Relaxed crystal structures

InAl4Sb4As (R3m), relaxed in r2SCAN+rVV10:
{"group": "R3m", "cell": {"a": 4.344, "c": 53.102}, "sites": [["In", "3a", 0, 0, 0], ["Sb", "3a", 0, 0, 0.0532], ["Al", "3a", 0, 0, 0.4031], ["Sb", "3a", 0, 0, 0.4534], ["Al", "3a", 0, 0, 0.8036], ["Sb", "3a", 0, 0, 0.8537], ["Al", "3a", 0, 0, 0.2039], ["Sb", "3a", 0, 0, 0.2541], ["Al", "3a", 0, 0, 0.6042], ["As", "3a", 0, 0, 0.6503]]}

In2Ga4Al2SbAs7 (Pm), relaxed in r2SCAN+rVV10:
{"group": "Pm", "cell": {"a": 7.109, "b": 8.193, "c": 6.75, "beta": 89.94}, "sites": [["In", "1a", 0.8345, 0, 0.982], ["In", "1b", 0.1594, 0.5, 0.5088], ["Al", "1a", 0.1938, 0, 0.508], ["Al", "1b", 0.8272, 0.5, 1.0051], ["Ga", "2c", 0.3363, 0.2522, 1.0059], ["Ga", "2c", 0.6568, 0.2614, 0.5055], ["Sb", "1a", 0.8396, 0, 0.3941], ["As", "1b", 0.1608, 0.5, 0.9002], ["As", "1a", 0.1917, 0, 0.8726], ["As", "1b", 0.815, 0.5, 0.3701], ["As", "2c", 0.3396, 0.2444, 0.3715], ["As", "2c", 0.657, 0.2654, 0.8699]]}

InGa3As3P (Pmn21), relaxed in r2SCAN+rVV10:
{"group": "Pmn2_1", "cell": {"a": 8.032, "b": 6.944, "c": 6.634}, "sites": [["In", "2a", 0, 0.8322, 0.009], ["Ga", "2a", 0, 0.1628, 0.4965], ["Ga", "4b", 0.2566, 0.332, 0.9962], ["P", "2a", 0, 0.837, 0.3934], ["As", "2a", 0, 0.1832, 0.8659], ["As", "4b", 0.2376, 0.3394, 0.3655]]}

CsZnIn2As3 (P42/mmc), relaxed in r2SCAN+rVV10:
{"group": "P4_2/mmc", "cell": {"a": 7.369, "c": 7.379}, "sites": [["Cs", "2c", 0, 0.5, 0], ["Zn", "2e", 0, 0, 0.25], ["In", "4k", 0.2384, 0.5, 0.5], ["As", "2f", 0.5, 0.5, 0.25], ["As", "4j", 0.232, 0, 0]]}

In2Ga8As9P (P1), relaxed in r2SCAN+rVV10:
{"group": "P1", "cell": {"a": 6.964, "b": 6.632, "c": 10.651, "alpha": 90, "beta": 109.12, "gamma": 90.01}, "sites": [["In", "1a", 0.7342, 0, 0.7999], ["In", "1a", 0.2674, 0.4998, 0.1995], ["Ga", "1a", 0.931, 0.9997, 0.2074], ["Ga", "1a", 0.0699, 0.499, 0.7882], ["Ga", "1a", 0.1326, 1.011, 0.5972], ["Ga", "1a", 0.8739, 0.4981, 0.41], ["Ga", "1a", 0.3354, 0.9999, 0.9987], ["Ga", "1a", 0.6668, 0.4998, 0.002], ["Ga", "1a", 0.5341, 0.9991, 0.3987], ["Ga", "1a", 0.4571, 0.4981, 0.6025], ["As", "1a", 0.7374, 0.3954, 0.8006], ["As", "1a", 0.2627, 0.8948, 0.1982], ["As", "1a", 0.9157, 0.3687, 0.205], ["As", "1a", 0.0863, 0.8691, 0.7968], ["P", "1a", 0.1352, 0.3716, 0.5979], ["As", "1a", 0.8668, 0.8707, 0.4051], ["As", "1a", 0.3322, 0.3683, 0.9849], ["As", "1a", 0.6679, 0.8681, 0.0132], ["As", "1a", 0.5472, 0.3685, 0.4142], ["As", "1a", 0.4505, 0.8686, 0.5882]]}
